Relaxed structures: amorphous SiO2/HfO2 with an oxide layer of 75% Mo and 25% Lu

Each slab has the added oxide between SiO2 below and HfO2 above. Learned potentials melted, quenched and relaxed it. DFT then relaxed only its middle, for up to 12 steps.

A slab (Hf24Lu2Mo6O117Si24), relaxed in r2SCAN:
173
Lattice="10.5 0 0 0 10.5 0 0 0 31" pbc="T T F"
O 6.931 1.698 5.48
O 6.355 4.455 5.71
O 7.755 9.486 5.704
O 8.863 3.273 5.829
O 6.727 7.056 5.979
Si 7.271 3.165 6.124
O 9.401 7.14 6.067
Si 6.895 0.259 6.282
O 0.881 2.665 6.317
O 5.298 10.439 6.284
O 4.234 6.1 6.394
Si 8.002 7.991 6.366
Si 5.842 5.8 6.525
O 1.516 6.285 6.533
O 3.029 1.208 6.902
O 3.01 3.944 6.924
Si 10.006 3.238 6.966
Si 2.876 5.554 7.118
Si 10.464 6.344 7.073
Si 2.219 2.569 7.236
O 10.113 4.796 7.412
Si 4.367 0.51 7.487
O 7.133 3.147 7.737
O 7.339 0.576 7.84
O 8.03 8.326 7.95
O 6.109 5.636 8.112
O 9.803 2.257 8.285
O 5.075 1.674 8.39
O 4.183 9.731 8.449
O 10.271 7.116 8.497
Si 6.678 1.872 8.607
O 2.779 5.827 8.717
O 1.797 2.549 8.816
Si 8.895 7.682 9.155
Si 6.21 6.452 9.474
O 5.613 7.941 9.504
Si 0.321 2.526 9.59
O 7.811 6.533 9.711
Si 4.664 9.184 9.839
O 7.194 1.824 10.131
Si 3.575 5.343 10.172
O 5.189 5.566 10.353
O 10.395 3.881 10.494
O 5.477 10.382 10.505
O 0.429 1.22 10.565
O 9.151 8.422 10.583
O 3.406 8.84 10.772
O 3.407 3.92 10.937
Si 6.265 1.075 11.239
O 2.907 6.371 11.187
O 2.934 1.528 11.317
Si 1.479 1.057 11.822
O 5.365 2.262 11.801
Si 10.006 4.758 11.891
O 8.981 6.078 11.896
Si 8.543 7.639 11.909
Si 3.814 2.713 11.986
O 6.928 7.984 12.114
Si 3.08 9.048 12.337
O 6.997 0.14 12.356
O 0.841 5.527 12.424
O 1.86 10.105 12.446
Si 2.231 6.289 12.619
Si 6.252 9.275 12.899
O 0.889 1.93 13.009
O 9.436 3.745 12.989
O 4.616 9.296 12.991
O 2.347 7.825 13.102
O 9.143 8.44 13.248
O 3.569 2.812 13.572
O 2.983 5.516 13.851
O 9.537 0.397 14.416
O 6.236 1.326 14.435
Hf 10.242 2.602 14.419
O 6.892 9.152 14.423
Mo 8.691 9.423 14.77
O 0.597 4.355 15.101
O 8.422 2.679 15.492
Mo 2.15 5.14 15.47
Lu 3.646 2.117 15.565
O 1.299 1.838 15.717
Mo 6.904 1.817 15.907
O 9.354 8.289 15.952
O 1.874 6.558 16.333
O 5.605 2.92 16.38
O 3.141 4.038 16.42
O 7.905 0.132 16.451
O 4.972 0.39 16.47
O 9.319 5.468 16.913
Si 1.18 1.254 17.245
O 0.275 10.393 17.324
Mo 9.128 7.029 17.512
O 2.785 1.18 17.613
O 7.437 7.523 17.732
O 0.083 2.162 18.118
O 6.904 4.85 18.099
Mo 4.554 10.401 18.127
Hf 9.065 0.459 18.171
O 7.347 2.074 18.186
O 0.129 7.674 18.201
O 3.603 8.937 18.282
O 6.066 9.711 18.689
Mo 7.038 3.6 19.186
O 8.9 9.397 19.507
O 4.614 1.076 19.633
O 5.18 3.685 19.698
O 8.834 3.961 19.721
O 8.855 6.686 19.756
Lu 7.006 7.95 19.84
O 1.777 3.939 19.886
O 5.09 6.873 19.926
O 9.005 1.373 19.979
O 1.727 6.691 20.015
O 1.672 9.199 20.042
O 1.75 1.457 20.093
Hf 0.066 2.741 20.214
Hf 3.309 7.925 20.202
Hf 0.025 8.047 20.243
Hf 3.397 2.769 20.254
O 6.965 4.344 21.136
O 6.885 9.527 21.311
Hf 8.748 5.4 21.381
Hf 5.254 5.466 21.41
O 3.738 9.494 21.415
Hf 1.703 0.092 21.495
Hf 8.645 0.139 21.476
Hf 5.337 0.308 21.517
Hf 1.734 5.323 21.462
O 3.56 4.273 21.634
O 10.456 4.257 21.638
O 10.357 9.514 21.7
O 6.967 1.485 21.932
O 3.561 1.575 21.933
O 7.024 6.726 21.863
O 3.451 6.777 21.934
O 10.444 6.779 21.893
O 0.029 1.542 21.951
O 1.741 0.368 23.574
O 5.244 0.369 23.573
O 8.739 0.362 23.571
O 1.735 5.617 23.571
O 5.242 5.619 23.569
O 8.745 5.612 23.569
O 1.742 2.893 23.762
O 5.241 2.895 23.76
O 8.741 2.888 23.765
O 1.741 8.143 23.763
O 5.241 8.145 23.76
O 8.743 8.139 23.762
Hf 3.491 1.778 24.055
Hf 6.99 1.775 24.055
Hf 10.492 1.774 24.054
Hf 3.49 7.029 24.052
Hf 6.99 7.026 24.05
Hf 10.491 7.023 24.055
Hf 1.741 4.361 25.153
Hf 5.241 4.362 25.151
Hf 8.741 4.36 25.154
Hf 1.741 9.61 25.155
Hf 5.242 9.611 25.154
Hf 8.741 9.608 25.154
O 3.491 0.402 25.525
O 6.992 0.402 25.529
O 10.489 0.4 25.526
O 3.489 5.653 25.521
O 6.99 5.653 25.521
O 10.488 5.651 25.53
O 3.492 3.212 25.58
O 6.988 3.212 25.58
O 10.492 3.209 25.58
O 3.492 8.461 25.581
O 6.99 8.46 25.577
O 10.492 8.459 25.582

A slab (Hf24Lu2Mo6O117Si24), relaxed in r2SCAN:
173
Lattice="10.5 0 0 0 10.5 0 0 0 31" pbc="T T F"
O 0.493 5.216 5.407
O 2.573 7.153 5.595
O 10.473 7.84 5.85
O 10.097 2.412 6.011
Si 1.056 6.641 6.032
O 5.292 7.533 6.114
O 3.752 9.564 6.147
O 7.954 8.522 6.26
Si 0.107 3.94 6.399
Si 3.743 7.962 6.447
O 7.368 5.939 6.475
O 5.491 1.182 6.613
Si 6.806 7.455 6.73
O 10.063 10.273 6.737
Si 9.496 8.738 6.802
O 2.925 1.389 6.886
Si 4.159 0.345 7.039
O 8.011 1.134 7.147
Si 9.605 1.288 7.119
O 1.523 3.655 7.103
O 6.892 3.44 7.267
O 9.396 4.462 7.337
Si 6.64 1.864 7.544
Si 7.82 4.749 7.5
O 1.114 6.364 7.625
Si 2.595 2.684 7.777
O 3.295 7.754 8.011
O 3.906 3.559 8.096
O 6.683 7.696 8.342
O 9.544 8.254 8.363
O 10.08 1.79 8.613
O 5.128 5.672 8.564
O 4.412 10.347 8.575
Si 2.109 6.927 8.757
O 7.615 5.301 9.019
O 6.284 1.548 9.11
O 2.072 2.208 9.213
Si 4.027 4.717 9.217
Si 6.416 6.373 9.227
O 2.697 5.612 9.481
O 1.313 7.902 9.744
Si 5.337 0.43 9.797
Si 0.58 1.982 9.84
Si 10.193 7.871 9.772
O 9.742 6.361 10.165
O 6.442 10.01 10.585
O 0.113 3.294 10.662
O 4.432 4.184 10.687
O 0.374 0.747 10.848
O 6.412 6.825 10.787
O 4.313 0.964 10.922
O 9.711 8.9 10.884
Si 9.426 5.742 11.608
O 8.342 4.49 11.817
Si 10.092 10.183 11.791
O 2.248 3.481 12.058
Si 0.686 3.704 12.121
Si 6.976 10.152 12.13
Si 3.771 4.013 12.193
Si 7.044 7.183 12.232
O 8.555 0.104 12.278
O 0.285 5.271 12.328
O 8.63 6.912 12.415
Si 4.44 1.171 12.54
O 6.725 8.653 12.752
O 5.914 0.564 12.939
O 4.522 2.744 12.859
O 0.7 9.82 12.912
O 3.821 5.317 13.079
O 3.116 8.439 13.149
O 3.14 0.529 13.259
O 10.483 2.823 13.299
O 6.354 6.139 13.309
Mo 7.526 4.602 13.527
Si 2.225 9.697 13.568
O 6.808 3.187 14.034
Lu 4.286 7.027 14.121
O 8.705 4.936 14.681
Mo 0.023 2.877 15.2
O 1.882 9.593 15.169
O 1.218 1.828 15.749
O 0.572 4.603 15.685
O 2.87 6.858 15.672
O 9.09 2.36 15.91
O 5.747 7.166 15.883
O 0.43 7.215 16.334
O 3.131 4.299 16.374
Mo 1.933 5.589 16.487
Mo 0.819 8.925 16.554
O 9.854 9.754 16.557
O 4.198 10.216 17.112
Mo 5.897 7.069 17.645
O 5.493 2.115 17.89
O 4.402 6.161 18.025
O 7.078 5.836 18.11
O 1.594 9.11 18.149
Lu 4.296 3.951 18.204
O 1.684 5.682 18.208
O 6.455 8.707 18.194
O 2.923 2.084 18.323
Mo 4.305 0.839 18.355
O 3.173 0.151 19.851
O 5.6 0.451 19.869
O 8.142 0.387 19.994
O 8.226 3.812 20.013
O 5.697 3.901 19.965
O 3.089 4.05 19.954
O 8.233 7.372 20.041
O 0.609 0.455 20.078
O 0.585 3.816 20.057
O 5.74 7.246 20.094
O 0.493 7.368 20.098
O 2.983 7.387 20.084
Hf 7.091 9.054 20.227
Hf 1.777 2.159 20.255
Hf 7.141 5.607 20.333
Hf 1.765 9.05 20.271
Hf 7.124 2.131 20.372
Hf 1.801 5.7 20.367
Hf 9.671 0.36 21.526
Hf 9.695 3.849 21.54
Hf 4.395 0.304 21.592
O 3.305 2.097 21.599
Hf 4.425 3.926 21.583
Hf 4.376 7.37 21.562
Hf 9.639 7.388 21.561
O 8.542 9.141 21.747
O 8.549 2.102 21.811
O 8.57 5.594 21.78
O 3.253 9.148 21.83
O 3.282 5.627 21.859
O 5.83 9.18 21.899
O 0.592 2.138 22.011
O 5.844 2.108 21.967
O 5.848 5.543 22.004
O 0.571 5.593 22.006
O 0.555 9.141 21.98
O 4.686 0.369 23.674
O 9.937 0.366 23.67
O 4.686 3.873 23.676
O 9.938 3.868 23.666
O 4.686 7.369 23.677
O 9.935 7.367 23.667
O 1.966 0.366 23.874
O 7.216 0.365 23.86
O 1.967 3.864 23.87
O 7.216 3.866 23.862
O 1.966 7.367 23.872
O 7.213 7.364 23.868
Hf 0.853 2.115 24.155
Hf 6.101 2.115 24.152
Hf 0.854 5.616 24.152
Hf 6.099 5.613 24.159
Hf 0.853 9.115 24.155
Hf 6.101 9.116 24.154
Hf 3.44 0.366 25.262
Hf 8.687 0.363 25.252
Hf 3.439 3.865 25.263
Hf 8.689 3.863 25.251
Hf 3.439 7.366 25.264
Hf 8.69 7.362 25.253
O 4.736 2.119 25.628
O 9.985 2.118 25.626
O 4.736 5.616 25.638
O 9.985 5.613 25.623
O 4.738 9.118 25.632
O 9.986 9.112 25.626
O 2.294 2.116 25.687
O 7.543 2.113 25.675
O 2.293 5.616 25.683
O 7.544 5.611 25.681
O 2.295 9.116 25.686
O 7.544 9.117 25.676

A slab (Hf24Lu2Mo6O117Si24), relaxed in r2SCAN:
173
Lattice="10.5 0 0 0 10.5 0 0 0 30" pbc="T T F"
O 1.396 0.926 5.006
O 4.021 1.155 5.048
O 2.792 8.955 5.053
O 6.609 2.054 5.201
O 0.823 3.657 5.311
Si 2.76 0.124 5.466
O 9.337 1.757 5.453
O 4.261 6.503 5.503
O 4.731 3.863 5.576
Si 0.438 2.083 5.696
Si 5.057 2.26 5.734
O 1.676 6.366 5.9
Si 2.963 7.455 5.884
O 9.622 5.495 6.113
Si 7.914 2.068 6.207
Si 0.707 5.04 6.25
Si 5.08 5.308 6.301
O 6.716 5.609 6.314
O 8.079 3.522 6.911
Si 8.201 5.135 6.883
O 2.84 0.066 7.085
O 0.707 1.94 7.278
O 5.08 1.998 7.347
O 7.493 1.018 7.397
O 3.342 8.028 7.361
O 5.368 9.921 7.66
O 1.086 4.467 7.762
O 4.499 5.243 7.83
Si 3.788 9.513 7.854
Si 6.01 0.874 8.076
O 8.447 5.785 8.34
Si 0.792 3.009 8.481
O 2.385 5.985 9.083
O 9.822 3.063 9.186
Si 3.963 5.724 9.26
O 8.937 8.332 9.423
O 3.484 9.557 9.43
O 1.835 2.432 9.583
Si 8.943 6.703 9.59
O 6.005 1.014 9.679
O 9.685 0.471 9.782
O 4.527 7.139 9.871
O 10.448 6.304 9.981
Si 9.456 2.002 10.356
O 4.106 4.559 10.402
Si 1.486 6.345 10.364
Si 3.591 8.347 10.484
Si 9.135 9.588 10.459
O 2.083 7.787 10.812
O 7.972 2.132 10.934
O 8.023 6.358 10.88
Si 6.863 0.923 11.075
Si 1.613 1.942 11.141
O 7.682 9.993 11.062
O 1.768 0.378 11.53
O 0.069 2.295 11.511
O 1.789 5.224 11.503
O 10.218 9.155 11.61
Si 3.135 4.322 11.695
O 4.178 8.93 11.856
O 2.72 2.782 11.956
O 6.065 1.095 12.436
O 5.929 6.196 12.354
Si 7.501 6.488 12.374
Si 0.867 9.912 12.499
O 3.876 4.74 13.054
O 7.752 7.922 13.184
O 1.919 8.949 13.3
Si 3.559 8.787 13.363
O 8.356 5.676 13.538
Si 4.827 5.959 13.52
O 0.075 0.224 13.666
O 3.93 7.262 13.798
O 4.208 9.876 14.323
Lu 5.543 0.934 14.42
O 5.59 5.421 14.819
Mo 8.471 7.175 14.78
O 9.675 8.44 14.966
O 10.076 3.208 15.152
O 4.023 2.299 15.469
O 6.67 2.707 15.512
Hf 10.415 10.335 15.568
O 7.139 7.537 15.83
O 9.411 5.878 15.942
O 1.531 0.942 16.062
Hf 5.178 4.004 16.115
O 6.445 0.105 16.352
O 3.076 7.457 16.444
O 9.04 0.782 16.495
Mo 9.908 4.187 16.501
O 3.222 4.697 16.466
Mo 3.057 1.437 16.814
Hf 7.337 1.717 17.103
O 0.547 8.994 17.127
O 3.899 0.025 17.154
O 0.894 4.078 17.432
Mo 3.57 6.181 17.436
O 5.333 5.61 17.522
Lu 6.416 8.844 17.469
O 8.63 3.453 17.594
O 5.405 2.773 17.793
O 8.478 8.309 18.113
O 2.59 2.179 18.372
O 4.623 8.052 18.406
Mo 10.123 8.686 18.602
O 2.667 6.083 19.009
O 7.3 1.817 19.262
O 10.139 10.226 19.434
Hf 1.521 3.635 19.547
O 6.359 9.659 19.484
O 10.45 2.276 19.564
O 10.264 4.804 19.619
O 0.406 7.487 19.648
Hf 5.44 3.302 19.715
O 7.034 4.554 19.7
O 3.502 10.238 19.66
Hf 8.749 3.336 19.904
O 3.589 4.015 19.866
Mo 4.497 8.792 20.061
O 5.418 7.056 20.702
O 3.148 7.876 20.818
O 8.559 7.147 20.938
Hf 7.013 0.487 20.968
O 5.178 1.774 20.953
Hf 3.579 5.813 21.014
Hf 10.392 0.857 21.138
O 1.789 2.267 21.132
Hf 10.237 6.116 21.104
Hf 3.232 0.954 21.243
Hf 7.008 5.989 21.163
O 8.623 1.984 21.37
O 1.677 5.058 21.431
O 5.237 4.676 21.613
O 8.751 4.669 21.623
O 5.17 9.798 21.634
O 8.687 10.017 21.605
O 1.624 10.207 21.637
O 3.443 0.662 23.242
O 6.933 0.663 23.243
O 10.434 0.662 23.24
O 3.442 5.911 23.241
O 6.936 5.913 23.241
O 10.438 5.914 23.24
O 3.44 3.381 23.431
O 6.942 3.383 23.433
O 10.438 3.383 23.43
O 3.437 8.633 23.441
O 6.932 8.632 23.442
O 10.434 8.634 23.444
Hf 1.689 4.497 23.718
Hf 5.19 4.499 23.718
Hf 8.689 4.497 23.72
Hf 1.685 9.745 23.725
Hf 5.185 9.749 23.73
Hf 8.682 9.746 23.727
Hf 3.438 1.91 24.825
Hf 6.938 1.911 24.827
Hf 10.436 1.91 24.824
Hf 3.436 7.157 24.83
Hf 6.932 7.157 24.831
Hf 10.434 7.156 24.83
O 1.686 0.611 25.197
O 5.186 0.615 25.206
O 8.683 0.611 25.199
O 1.687 3.053 25.243
O 5.188 3.057 25.245
O 8.69 3.055 25.249
O 1.685 5.857 25.196
O 5.187 5.86 25.2
O 8.686 5.859 25.198
O 1.685 8.3 25.253
O 5.183 8.304 25.259
O 8.682 8.301 25.254

A slab (Hf24Lu2Mo6O117Si24), relaxed in r2SCAN:
173
Lattice="10.5 0 0 0 10.5 0 0 0 30" pbc="T T F"
O 1.267 0.123 5.072
O 2.345 2.781 5.243
O 0.49 7.967 5.176
O 6.557 0.323 5.266
O 9.202 10.196 5.312
O 3.813 0.568 5.383
O 9.549 5.747 5.564
Si 0.176 9.542 5.644
Si 2.338 1.19 5.701
O 1.743 5.409 5.729
O 5.148 8.707 5.672
O 7.135 4.186 5.89
Si 5.132 10.328 5.929
O 4.388 4.452 5.957
Si 0.481 6.482 5.962
O 7.004 6.656 5.985
Si 2.765 4.144 6.099
Si 7.849 10.387 6.197
Si 8.097 5.47 6.265
Si 6.256 7.944 6.604
Si 5.749 4.013 6.78
O 7.51 8.94 6.868
O 1.971 1.234 7.285
O 5.652 2.505 7.334
O 0.181 9.492 7.258
O 7.8 0.941 7.458
O 0.517 6.892 7.536
O 5.297 0.058 7.554
O 2.685 3.723 7.669
O 8.501 5.274 7.84
O 5.387 7.601 7.934
Si 6.307 1.23 8.106
O 5.978 4.854 8.171
Si 0.326 8.301 8.326
Si 2.272 2.344 8.414
Si 7.357 5.043 8.949
O 9.397 8.038 8.99
O 3.477 1.819 9.449
O 1.024 2.663 9.432
Si 5.752 7.392 9.472
O 1.255 8.994 9.5
O 6.119 1.438 9.684
O 7.109 6.447 9.764
O 7.782 3.868 9.93
O 6.155 8.825 10.085
O 4.535 6.716 10.27
Si 4.696 1.557 10.516
Lu 9.177 7.073 10.754
Si 0.63 2.219 10.944
Si 0.842 9.573 10.966
O 1.031 0.671 11.082
O 0.664 6.688 11.08
O 4.643 0.117 11.329
O 9.575 2.561 11.309
O 9.694 9.434 11.296
Si 8.393 3.695 11.436
Si 5.692 9.386 11.539
O 4.773 2.764 11.588
O 8.966 5.133 11.873
Si 4.497 6.615 11.908
O 1.52 2.96 12.148
O 1.7 8.811 12.093
O 7.086 9.933 12.192
O 5.305 5.26 12.291
O 7.182 3.269 12.425
O 3.001 6.508 12.446
Si 1.508 7.176 12.362
O 5.138 8.084 12.365
Si 8.588 9.391 12.506
Si 5.602 3.695 12.675
O 8.552 7.814 12.787
O 0.73 6.827 13.713
O 9.023 10.405 13.73
Lu 9.312 6.012 13.836
Mo 1.17 3.064 13.986
O 10.206 3.958 14.093
O 5.151 3.357 14.19
O 7.194 5.715 14.28
O 0.741 1.546 14.596
O 1.287 9.549 14.645
O 6.452 1.19 14.803
O 3.388 1.103 15.045
Mo 7.997 0.503 15.155
O 2.364 3.736 15.196
Mo 2.321 10.289 15.731
Si 7.269 5.638 15.834
Hf 4.836 2.315 15.885
O 8.354 4.383 16.13
O 7.622 9.608 16.097
O 8.814 1.633 16.216
O 0.7 5.356 16.325
O 8.198 6.95 16.293
O 3.36 8.974 16.316
O 3.182 6.316 16.588
O 6.031 5.515 16.831
Mo 2.222 4.871 16.883
O 1.411 0.318 17.228
O 3.994 3.678 17.198
O 4.988 0.765 17.294
O 6.512 2.784 17.295
O 5.878 8.192 17.53
Mo 8.645 3.255 17.569
Mo 7.957 8.203 17.676
O 10.323 3.171 17.756
Hf 4.094 7.744 17.768
O 9.543 8.791 17.786
Hf 5.603 4.393 18.396
Hf 6.26 1.044 18.687
O 8.029 4.548 18.682
O 1.898 4.817 18.663
O 7.359 9.776 18.911
O 8.237 1.949 19.024
O 7.816 7.089 19.021
O 4.245 6.043 19.076
O 3.032 9.048 19.122
Hf 1.724 0.319 19.192
O 2.726 1.96 19.331
O 5.393 2.638 19.681
O 0.086 0.617 20.087
O 6.208 5.093 20.287
O 10.198 5.963 20.274
O 5.339 0.036 20.449
Hf 8.282 5.616 20.537
Hf 1.249 4.902 20.589
Hf 9.284 1.972 20.801
Hf 3.902 2.119 20.831
O 0.368 3.273 20.751
Hf 7.12 9.158 20.808
O 5.449 7.866 20.853
Hf 3.847 9.09 20.942
Hf 4.661 5.966 21.059
O 2.857 0.333 21.331
O 3.287 4.064 21.298
O 8.085 0.351 21.405
O 8.317 3.772 21.386
O 2.989 7.252 21.376
O 8.036 7.458 21.435
O 1.368 2.111 23.012
O 6.614 2.117 23.017
O 1.36 5.615 23.015
O 6.612 5.611 23.002
O 1.361 9.105 23.017
O 6.615 9.107 23.01
O 3.892 2.109 23.21
O 9.141 2.113 23.205
O 3.886 5.611 23.204
O 9.139 5.613 23.214
O 3.889 9.109 23.205
O 9.14 9.114 23.218
Hf 2.777 0.359 23.496
Hf 8.028 0.363 23.501
Hf 2.776 3.86 23.495
Hf 8.025 3.864 23.495
Hf 2.771 7.36 23.499
Hf 8.027 7.362 23.495
Hf 0.112 2.113 24.594
Hf 5.361 2.111 24.6
Hf 0.11 5.612 24.603
Hf 5.362 5.61 24.587
Hf 0.112 9.112 24.604
Hf 5.361 9.108 24.593
O 1.405 0.362 24.967
O 4.214 0.358 25.023
O 6.654 0.36 24.968
O 9.465 0.369 25.029
O 1.405 3.864 24.967
O 4.214 3.862 25.021
O 6.655 3.867 24.968
O 9.463 3.861 25.024
O 1.404 7.363 24.977
O 4.213 7.36 25.02
O 6.653 7.357 24.963
O 9.462 7.363 25.029

A slab (Hf24Lu2Mo6O117Si24), relaxed in r2SCAN:
173
Lattice="10.5 0 0 0 10.5 0 0 0 31" pbc="T T F"
O 7.506 3.908 5.41
O 5.923 6.235 5.6
O 10.264 2.8 5.688
Si 8.931 3.667 6.196
O 4.933 3.802 6.243
Si 6.281 4.722 6.171
O 3.517 6.931 6.229
O 5.306 8.948 6.242
O 1.143 0.468 6.318
O 2.437 2.69 6.324
O 4.754 1.205 6.535
O 9.44 5.187 6.506
Si 5.055 7.336 6.465
Si 0.943 2.064 6.603
O 1.452 8.335 6.724
Si 3.985 2.627 6.872
O 1.377 5.684 7.049
Si 2.263 7.018 7.232
Si 4.836 10.209 7.2
Si 1.723 9.815 7.303
O 8.547 2.899 7.579
O 3.308 9.922 7.628
O 6.855 5.044 7.66
Si 10.419 5.594 7.727
O 5.298 7.05 8.053
O 0.447 2.175 8.172
O 3.798 2.827 8.477
O 10.167 6.987 8.504
O 5.816 10.239 8.506
Si 6.586 6.3 8.645
O 7.691 7.498 8.71
O 1.031 9.946 8.724
Si 9.658 3 8.758
O 2.628 7.058 8.812
O 10.247 4.505 8.91
Si 9.064 7.469 9.568
Si 5.693 0.406 9.994
Si 3.541 2.531 10.042
O 6.819 1.552 10.104
O 9.315 2.216 10.12
O 6.384 5.821 10.176
O 9.559 8.886 10.152
Si 0.573 9.501 10.207
O 4.258 1.097 10.265
Si 2.758 7.347 10.373
O 2.001 2.37 10.541
O 4.212 7.986 10.644
O 8.888 6.339 10.725
O 1.567 8.358 10.797
O 4.163 3.744 10.928
Si 7.942 2.293 10.97
O 7.731 3.866 11.055
O 0.568 0.253 11.225
Si 7.617 5.446 11.178
O 2.687 5.961 11.194
O 5.871 9.857 11.208
Si 1.374 1.532 11.794
Si 4.91 8.741 11.884
Si 3.559 4.843 11.966
O 7.943 1.652 12.459
O 2.645 1.06 12.709
O 7.36 5.726 12.731
O 4.747 5.47 12.848
O 5.879 7.831 12.787
O 3.696 9.192 12.848
O 0.557 2.433 12.879
O 2.548 4.141 13.003
Si 6.009 6.335 13.365
Si 2.807 10.257 13.669
Mo 7.877 1.75 14.319
Mo 1.643 3.214 14.336
O 1.428 9.76 14.292
O 6.443 0.479 14.541
O 8.458 3.409 14.542
O 9.18 0.788 14.806
O 3.808 0.291 14.859
O 6.259 6.206 14.95
O 0.656 4.363 15.04
O 1.281 1.634 15.438
O 3.167 3.158 15.385
O 5.474 8.721 15.512
Si 5.27 10.315 15.454
O 6.593 2.645 15.799
O 3.676 6.391 16.087
Mo 0.644 10.388 16.094
Lu 7.581 4.754 16.162
O 10.266 8.67 16.22
Mo 5.127 7.11 16.538
Hf 3.14 1.725 16.809
O 9.217 6.077 16.807
O 5.03 0.574 16.894
O 2.141 10.258 17.01
O 10.128 0.626 17.222
O 7.457 0.561 17.381
O 6.137 5.898 17.379
Mo 6.532 1.954 17.537
Mo 9.689 7.572 17.616
O 4.7 2.75 17.827
O 7.837 3.362 17.868
O 4.649 8.171 17.949
O 8.217 8.477 18.02
O 2.009 2.346 18.297
O 0.897 7.734 18.351
O 6.535 1.986 19.536
O 9.341 6.966 19.537
O 9.858 1.934 19.75
O 9.948 4.46 19.736
Hf 1.065 3.185 19.807
Lu 4.733 3.498 19.826
Hf 4.713 8.758 19.835
O 6.456 9.882 19.828
O 2.937 9.954 19.783
O 2.771 4.443 19.858
O 6.573 4.564 19.902
Hf 8.246 3.252 19.983
O 9.975 9.55 20.042
Hf 1.378 8.582 20.113
Hf 8.07 8.492 20.204
O 6.152 7.412 20.303
O 3.275 7.442 20.427
O 1.378 1.813 21.249
O 4.565 1.851 21.218
Hf 9.915 0.632 21.295
Hf 6.418 0.73 21.308
Hf 9.86 5.857 21.26
O 1.008 7.038 21.334
Hf 2.978 0.615 21.443
Hf 2.728 5.748 21.361
Hf 6.575 5.826 21.404
O 8.12 1.836 21.527
O 8.235 7.087 21.714
O 1.072 4.532 21.813
O 8.243 4.512 21.785
O 4.655 4.932 21.755
O 4.691 9.793 21.815
O 8.132 9.846 21.812
O 1.246 9.824 21.852
O 2.917 0.486 23.489
O 6.418 0.49 23.489
O 9.918 0.485 23.491
O 2.916 5.733 23.473
O 6.413 5.737 23.473
O 9.92 5.734 23.477
O 2.917 3.204 23.674
O 6.419 3.208 23.676
O 9.921 3.204 23.672
O 2.916 8.459 23.681
O 6.418 8.462 23.684
O 9.916 8.458 23.68
Hf 1.169 4.321 23.955
Hf 4.667 4.32 23.955
Hf 8.171 4.32 23.953
Hf 1.167 9.573 23.972
Hf 4.667 9.572 23.971
Hf 8.168 9.574 23.974
Hf 2.918 1.736 25.072
Hf 6.419 1.738 25.071
Hf 9.92 1.738 25.071
Hf 2.916 6.979 25.062
Hf 6.416 6.98 25.062
Hf 9.917 6.982 25.064
O 1.171 0.439 25.448
O 4.668 0.438 25.447
O 8.168 0.441 25.448
O 1.17 5.684 25.432
O 4.665 5.683 25.43
O 8.165 5.686 25.426
O 1.167 2.883 25.49
O 4.666 2.881 25.488
O 8.171 2.883 25.486
O 1.165 8.126 25.494
O 4.665 8.124 25.492
O 8.168 8.126 25.495
